Relaxed surfaces of VLiO4H2 (P1)

Miller indices refer to the conventional cell with roughly a = 5.0 Å, b = 5.0 Å, c = 7.3 Å, alpha = 101.2°, beta = 90.0°, gamma = 120.0°. A slab's termination, or an adsorbate's site, needn't be the most stable one. Unless it was free, the lattice is the bulk crystal's, which may come from another functional.

A (001) slab (8 H, 4 Li, 16 O and 4 V atoms), relaxed in r2SCAN+rVV10 with the first 12 atoms held:
32
Lattice="4.8787 0 0 -2.3769 4.3356 0 0 0 27.8186" pbc="T T F"
V -0.371 3.367 11.341
V 4.416 0.481 12.024
O 1.103 0.304 12.74
O 3.785 1.908 12.715
O 1.139 3.539 12.738
Li 1.966 1.918 13.371
H -0.748 3.982 14.448
H -1.604 2.989 15.23
O 1.714 2.174 15.26
H 0.849 2.635 15.332
O -0.752 3.477 15.281
H 1.87 1.775 16.137
H 1.199 1.47 7.813
H 1.993 2.839 7.773
H 3.698 0.892 7.898
O 4.528 0.393 8.016
O 2.05 1.898 8.035
H 4.603 0.298 8.982
Li 2.078 1.924 9.99
O 2.918 0.307 10.622
O 0.253 1.931 10.648
O -1.923 3.542 10.619
Li -0.757 3.842 17.16
O 2.484 1.118 17.787
O 0.069 2.223 17.816
O 2.3 3.857 17.829
V 4.044 0.943 18.524
V 1.584 2.392 19.203
O 0.685 1.11 19.923
O 3.137 2.233 19.906
O 0.955 3.829 19.899
Li -0.856 3.829 20.42
